Relaxed point defects in MgIn2Se4 (I-4)

Each is one defect in a periodic cell, named by the atoms that it adds and removes. Nearby atoms may have rearranged, and its site needn't be the most stable one. Unless it was free, the lattice is the bulk crystal's, which may come from another functional.

As in place of one Se atom (AsIn16Mg8Se31, charge +3), loosely relaxed in HSE06:
56
Lattice="-11.6667 0 0 0 -11.6667 0 -5.8333 -5.8333 11.5767" pbc="T T T"
In -8.522 -9.062 0.048
Mg -11.569 -5.881 0.025
Mg -5.959 -5.919 0.011
In -3.068 -3.008 0.145
As -9.366 -11.513 1.156
Se -7.341 -1.228 1.266
Se -1.669 -7.106 1.434
Se -1.64 -1.32 1.528
Se -4.216 -10.332 1.557
Se -7.459 -7.29 1.602
Se -10.075 -4.468 1.604
Se -4.583 -4.432 1.623
In -5.77 -8.745 2.911
In -11.671 -2.832 2.874
In -5.921 -2.833 3.139
In -12.212 -8.38 3.289
Se -13.279 -4.428 4.139
Se -4.319 -12.873 4.246
Se -7.417 -10.278 4.224
Se -10.161 -7.191 4.183
Se -10.111 -12.96 4.261
Se -13.367 -10.346 4.334
Se -4.234 -7.224 4.335
Se -7.495 -4.441 4.334
Mg -2.933 -14.515 5.695
In -11.714 -5.745 5.721
Mg -8.753 -8.732 5.778
In -5.808 -5.8 5.812
Mg -8.776 -14.475 5.862
In -11.646 -11.609 5.86
In -5.904 -11.596 5.876
Mg -3.036 -8.803 5.983
Se -13.024 -13.268 7.286
Se -12.989 -7.384 7.32
Se -10.415 -4.177 7.279
Se -4.478 -4.153 7.314
Se -7.188 -13.199 7.428
Se -10.316 -9.994 7.365
Se -7.17 -7.383 7.369
Se -4.548 -10.14 7.545
In -8.88 -5.796 8.516
In -14.321 -5.53 8.479
In -14.663 -11.881 8.724
In -8.707 -11.533 8.709
Se -12.706 -15.732 9.826
Se -7.237 -15.995 9.917
Se -13.04 -10.198 9.921
Se -10.289 -13.119 10.02
Se -10.276 -7.431 9.997
Se -16.087 -13.453 10.228
Se -7.159 -10.022 10.197
Se -15.707 -6.719 10.564
Mg -6.604 -6.596 10.82
Mg -11.472 -17.348 11.375
In -8.79 -14.626 11.495
In -14.542 -8.959 11.525

As in place of one Se atom (AsIn16Mg8Se31, charge +2, atomic moments summing to 0.6 μB), loosely relaxed in HSE06:
56
Lattice="-11.6667 0 0 0 -11.6667 0 -5.8333 -5.8333 11.5767" pbc="T T T"
Mg -11.643 -5.777 0.047
In -8.619 -2.994 0.01
Mg -5.807 -11.598 0.072
In -2.964 -3.075 0.051
In -2.857 -8.544 0.269
As -10.77 -9.982 0.983
Se -7.446 -7.248 1.531
Se -7.405 -1.312 1.544
Se -4.193 -10.305 1.604
Se -4.374 -4.578 1.575
Se -10.048 -4.49 1.58
Se -1.632 -1.439 1.578
Se -1.617 -6.868 1.738
In -5.828 -8.766 2.909
In -11.641 -2.942 2.921
In -5.881 -2.924 2.897
In -11.808 -8.579 3
Se -4.265 -13.07 4.222
Se -10.107 -12.978 4.213
Se -7.416 -10.358 4.182
Se -13.267 -10.297 4.243
Se -7.458 -4.485 4.243
Se -10.053 -7.198 4.281
Se -4.296 -7.176 4.254
Se -13.277 -4.422 4.266
In -5.837 -11.713 5.75
In -11.72 -5.824 5.731
Mg -8.754 -14.544 5.76
In -11.675 -11.642 5.788
Mg -8.707 -8.844 5.766
Mg -2.94 -8.741 5.781
In -5.847 -5.786 5.779
Mg -14.611 -14.559 5.853
Se -7.166 -13.291 7.336
Se -10.285 -10.096 7.347
Se -4.539 -10.074 7.278
Se -12.97 -7.445 7.307
Se -10.352 -4.237 7.33
Se -13.008 -13.22 7.353
Se -7.132 -7.462 7.363
Se -4.515 -4.263 7.393
In -9.119 -6.221 8.285
In -14.574 -11.573 8.612
In -14.558 -5.872 8.606
In -8.722 -11.697 8.655
Se -16.001 -7.625 9.871
Se -12.959 -16.001 9.961
Se -10.201 -13.33 10.049
Se -16.151 -13.117 9.984
Se -12.916 -10.15 10
Se -7.185 -10.119 10.035
Se -10.349 -7.399 10.145
Se -6.523 -15.685 10.835
In -14.476 -14.527 11.359
Mg -5.86 -6.489 11.431
Mg -11.675 -11.781 11.534

As in place of one Se atom (AsIn16Mg8Se31, charge +1), relaxed in HSE06:
56
Lattice="-11.6667 0 0 0 -11.6667 0 -5.8333 -5.8333 11.5767" pbc="T T T"
Mg -11.647 -5.802 0.021
In -8.642 -2.98 0.01
Mg -5.847 -11.555 0.052
In -2.984 -3.081 0.054
In -2.777 -8.628 0.218
As -10.723 -10.151 0.974
Se -7.453 -7.239 1.5
Se -7.393 -1.322 1.547
Se -4.226 -10.289 1.592
Se -4.387 -4.582 1.581
Se -10.071 -4.487 1.573
Se -1.671 -1.473 1.602
Se -1.595 -6.916 1.719
In -11.733 -8.657 2.891
In -5.856 -8.741 2.883
In -11.654 -2.946 2.929
In -5.873 -2.923 2.915
Se -4.251 -13.07 4.242
Se -10.096 -12.99 4.21
Se -13.256 -10.274 4.237
Se -7.416 -10.34 4.199
Se -4.3 -7.166 4.235
Se -7.461 -4.486 4.25
Se -10.057 -7.219 4.26
Se -13.266 -4.436 4.298
In -11.7 -5.861 5.737
Mg -8.753 -14.543 5.765
In -5.821 -11.692 5.753
In -11.672 -11.631 5.758
Mg -8.716 -8.825 5.772
Mg -2.928 -8.717 5.758
In -5.833 -5.783 5.775
Mg -14.597 -14.559 5.877
Se -7.172 -13.266 7.325
Se -12.993 -13.188 7.348
Se -10.273 -10.113 7.342
Se -4.499 -10.062 7.266
Se -12.998 -7.425 7.326
Se -10.335 -4.253 7.33
Se -7.122 -7.45 7.362
Se -4.501 -4.275 7.395
In -9.05 -6.171 8.357
In -14.526 -11.535 8.639
In -8.726 -11.707 8.683
In -14.555 -5.852 8.682
Se -16.142 -13.05 9.926
Se -16.034 -7.624 9.887
Se -13.003 -15.923 9.992
Se -12.875 -10.105 10.026
Se -7.193 -10.103 10.035
Se -10.19 -13.347 10.066
Se -10.348 -7.372 10.154
Se -6.549 -15.731 10.734
In -14.665 -14.548 11.437
Mg -11.676 -11.802 11.534
Mg -5.916 -6.46 11.462

As in place of one Se atom (AsIn16Mg8Se31, atomic moments summing to 0.5 μB), relaxed in HSE06:
56
Lattice="-11.6667 0 0 0 -11.6667 0 -5.8333 -5.8333 11.5767" pbc="T T T"
In -8.702 -8.772 0.036
In -2.891 -8.77 0.022
Mg -11.66 -5.863 0.023
As -10.255 -10.333 1.409
Se -7.418 -1.336 1.524
Se -4.267 -10.339 1.562
Se -7.371 -7.157 1.559
Se -1.546 -7.199 1.575
Se -10.098 -4.499 1.555
Se -4.299 -4.519 1.562
Se -1.622 -1.39 1.561
In -11.647 -8.775 2.949
In -5.814 -8.737 2.888
In -11.677 -2.931 2.885
In -5.86 -2.92 2.88
Se -10.124 -13.005 4.223
Se -4.281 -13.041 4.233
Se -7.421 -10.282 4.222
Se -13.272 -10.291 4.293
Se -10.094 -7.182 4.277
Se -4.262 -7.195 4.273
Se -13.241 -4.473 4.254
Se -7.421 -4.466 4.251
Mg -8.769 -14.566 5.777
In -11.694 -11.666 5.801
In -5.855 -11.675 5.766
Mg -14.598 -8.744 5.839
Mg -8.749 -8.745 5.805
In -11.675 -5.83 5.807
In -5.842 -5.824 5.798
Mg -2.926 -2.919 5.792
Se -13.022 -13.265 7.345
Se -7.187 -13.259 7.326
Se -10.305 -10.105 7.337
Se -4.51 -10.115 7.337
Se -4.481 -4.253 7.345
Se -10.315 -4.241 7.337
Se -13.012 -7.409 7.36
Se -7.181 -7.412 7.35
In -14.6 -11.689 8.672
In -8.742 -11.683 8.672
In -14.569 -5.816 8.687
In -8.76 -5.831 8.668
Se -12.977 -15.937 10.016
Se -10.291 -13.245 10.04
Se -13.01 -10.143 10.02
Se -16.126 -7.468 9.951
Se -10.325 -7.39 10.03
Se -7.165 -15.992 10.059
Se -16.131 -13.239 10.064
Se -7.184 -10.139 10.053
Mg -5.909 -6.054 11.497
Mg -11.661 -17.497 11.575
Mg -11.658 -11.692 11.565
In -14.577 -8.778 11.559
In -8.79 -8.796 11.573

As in place of one Se atom (AsIn16Mg8Se31, charge -1), relaxed in HSE06:
56
Lattice="-11.6667 0 0 0 -11.6667 0 -5.8333 -5.8333 11.5767" pbc="T T T"
In -2.894 -8.745 0.013
Mg -0.011 -5.871 0.018
Mg -11.602 -11.644 0.05
In -8.85 -8.887 0.088
Se -4.29 -10.323 1.533
Se -7.393 -7.181 1.495
Se -10.118 -4.479 1.54
Se -4.264 -4.51 1.542
Se -1.577 -1.354 1.521
Se -7.391 -1.347 1.527
Se -1.55 -7.201 1.581
As -9.954 -10.543 1.683
In -11.563 -8.888 2.774
In -5.863 -8.734 2.859
In -11.69 -2.912 2.883
In -5.829 -2.921 2.87
Se -4.266 -13.034 4.238
Se -7.402 -10.302 4.247
Se -10.131 -7.199 4.232
Se -4.28 -7.209 4.246
Se -7.415 -4.462 4.233
Se -10.123 -13.049 4.267
Se -13.26 -10.276 4.258
Se -13.257 -4.459 4.255
Mg -2.926 -14.573 5.802
In -11.71 -11.653 5.773
In -5.829 -11.656 5.784
Mg -8.776 -8.733 5.759
Mg -2.921 -8.748 5.799
In -11.672 -5.846 5.771
In -5.847 -5.834 5.774
Mg -8.755 -2.927 5.796
Se -13.025 -13.238 7.347
Se -7.18 -13.25 7.327
Se -10.303 -10.106 7.319
Se -4.474 -10.1 7.344
Se -13.034 -7.398 7.337
Se -7.204 -7.411 7.322
Se -10.314 -4.267 7.33
Se -4.488 -4.266 7.326
In -14.592 -11.679 8.71
In -8.747 -11.679 8.667
In -14.581 -5.819 8.697
In -8.755 -5.834 8.683
Se -7.18 -15.97 10.045
Se -13.011 -15.911 9.998
Se -10.308 -13.227 10.031
Se -13.008 -10.105 10.033
Se -7.178 -10.134 10.036
Se -16.177 -7.4 9.994
Se -10.335 -7.391 10.027
Se -16.141 -13.221 10.058
Mg -11.69 -17.473 11.543
Mg -11.667 -11.679 11.57
In -8.757 -8.763 11.561
In -14.605 -8.74 11.553
